Relaxed structures from a DFT study of B on Si's site next to a vacancy of N in Si3N4 (P63/m); on the N site with 3 Si at a mean 1.73 Å

They can include metastable forms, forms that only their symmetry keeps from distorting, and reference structures, such as a clean host or a free molecule. Many lattices were held, and may come from another functional. Learned potentials proposed many of the starting structures, and made any amorphous part.

A supercell with the defect (1 B, 95 N and 71 Si atoms, charge +1, net moment 1 μB), relaxed in HSE06:
167
Lattice="0 -13.173 0 11.4082 -6.5865 0 -3.8027 6.5865 11.6245" pbc="T T T"
N 8.617 -15.341 0.725
Si 5.519 -14.594 0.723
Si 10.028 -14.321 0.725
Si 2.31 -14.21 0.727
N 5.222 -12.927 0.72
N 1.364 -11.199 0.731
N 8.997 -11.196 0.722
Si -0.234 -10.505 0.735
Si 7.408 -10.5 0.717
N -0.018 -8.796 0.73
N 4.822 -8.756 0.727
N 7.614 -8.786 0.72
Si 1.574 -8.133 0.728
Si 9.203 -8.109 0.726
Si 6.233 -7.747 0.725
N 1.361 -6.421 0.726
N 9.013 -6.386 0.732
N 5.077 -4.652 0.725
B 3.613 -4.555 0.726
N 1.052 -2.175 0.725
N 2.887 -4.533 2.034
N 10.374 -17.584 2.195
Si 7.828 -15.864 2.175
N 6.228 -15.136 2.169
N 2.382 -13.352 2.191
N 9.995 -13.376 2.179
Si 5.184 -11.988 2.196
Si 9.831 -11.65 2.178
Si 2.206 -11.608 2.192
N 3.802 -10.963 2.179
N 6.598 -10.998 2.174
Si 4.014 -9.244 2.181
N 2.418 -8.57 2.18
N 10.05 -8.552 2.177
N 6.198 -6.797 2.175
Si 1.398 -5.449 2.15
Si 8.974 -5.438 2.185
Si 5.994 -5.077 2.167
N 0.025 -4.392 2.171
N 7.584 -4.396 2.154
Si 0.217 -2.684 2.187
Si 3.61 -3.948 3.527
N 3.792 -2.21 3.501
N 8.616 -15.348 3.626
Si 5.378 -14.69 3.623
Si 10.023 -14.324 3.632
N 5.198 -12.966 3.627
N 1.365 -11.197 3.643
N 8.993 -11.198 3.63
Si 7.406 -10.497 3.632
N -0.008 -8.78 3.643
N 4.821 -8.757 3.635
N 7.613 -8.781 3.625
Si 1.585 -8.108 3.633
Si 9.204 -8.104 3.635
Si 6.23 -7.742 3.632
N 1.412 -6.382 3.615
N 9.013 -6.378 3.642
N 5.196 -4.613 3.621
N 1.027 -2.186 3.63
Si 2.419 -1.164 3.631
Si -0.224 -10.495 3.655
N 2.795 -4.405 5.014
Si 5.183 -12.015 5.089
Si 2.207 -11.654 5.094
N 3.799 -10.978 5.086
N 6.59 -11 5.08
Si 4.009 -9.259 5.087
N 2.42 -8.561 5.087
N -1.411 -6.794 5.088
N 6.199 -6.793 5.083
Si 1.39 -5.428 5.062
Si 8.988 -5.429 5.1
Si -1.588 -5.067 5.087
Si 6.019 -5.069 5.078
N 0.004 -4.392 5.082
N 7.607 -4.39 5.08
Si 0.211 -2.678 5.089
Si 7.809 -2.675 5.081
N -1.37 -1.965 5.088
N 6.217 -1.972 5.069
N 2.399 -0.211 5.077
N -1.02 2.182 5.117
N 8.617 -15.344 6.534
N 5.211 -12.968 6.538
N 8.981 -11.208 6.54
Si 7.396 -10.499 6.537
N 4.813 -8.758 6.542
N 7.606 -8.782 6.536
Si 1.588 -8.103 6.539
Si 9.198 -8.103 6.543
Si -1.385 -7.742 6.54
Si 6.222 -7.742 6.537
N 1.419 -6.376 6.521
N 5.178 -4.617 6.524
Si 3.592 -3.915 6.492
N 1.02 -2.178 6.539
N 3.802 -2.197 6.501
Si 5.392 -1.519 6.532
Si 2.421 -1.157 6.536
N 1.37 -11.211 6.55
Si -0.213 -10.5 6.585
N -0.003 -8.78 6.577
N 9.024 -6.375 6.555
Si 5.183 -12.019 7.992
N 3.803 -10.977 7.998
N 6.585 -10.998 7.99
Si 4.006 -9.261 7.993
N 2.412 -8.559 8.002
N -1.403 -6.797 8.001
N 6.191 -6.792 7.989
Si 1.385 -5.427 7.972
Si -1.591 -5.066 7.993
Si 6.014 -5.067 7.98
N 0 -4.391 7.993
N 2.791 -4.41 7.963
N 7.607 -4.392 7.989
Si 0.209 -2.673 7.992
Si 7.814 -2.679 7.985
N -1.377 -1.972 7.996
N 6.232 -1.967 7.986
N 2.399 -0.209 7.989
Si -2.415 1.159 8.013
Si 2.215 1.516 7.997
N -1.011 2.184 8.062
Si 7.383 -10.495 9.445
N 4.813 -8.762 9.449
N 7.598 -8.781 9.447
Si 1.576 -8.103 9.448
Si -1.384 -7.75 9.447
Si 6.22 -7.738 9.443
N 1.4 -6.378 9.436
N -2.435 -4.61 9.444
N 5.188 -4.61 9.438
Si 3.602 -3.911 9.42
N 1.02 -2.172 9.444
N 3.809 -2.196 9.435
Si -2.216 -1.521 9.447
Si 5.399 -1.519 9.442
Si 2.427 -1.156 9.442
N 5.207 0.206 9.447
N -2.778 4.402 9.444
N -2.392 0.205 9.46
N 1.392 1.971 9.454
Si -0.194 2.639 9.549
N -0.01 -8.796 9.576
Si 5.17 -12.025 10.903
N 3.781 -10.983 10.924
N 6.571 -11 10.9
Si 4.025 -9.277 10.899
N 2.425 -8.55 10.902
N -1.42 -6.766 10.888
N 6.191 -6.789 10.896
Si 1.382 -5.401 10.869
Si 6.027 -5.064 10.89
Si -1.595 -5.022 10.894
N 0.001 -4.376 10.899
N 2.796 -4.41 10.882
N 7.63 -4.392 10.901
Si 0.211 -2.657 10.898
Si 7.822 -2.684 10.888
N -1.384 -1.982 10.9
N 6.247 -1.966 10.899
N 2.396 -0.21 10.899
Si -2.406 1.137 10.925
Si 2.191 1.51 10.907
N -0.916 2.054 11.042
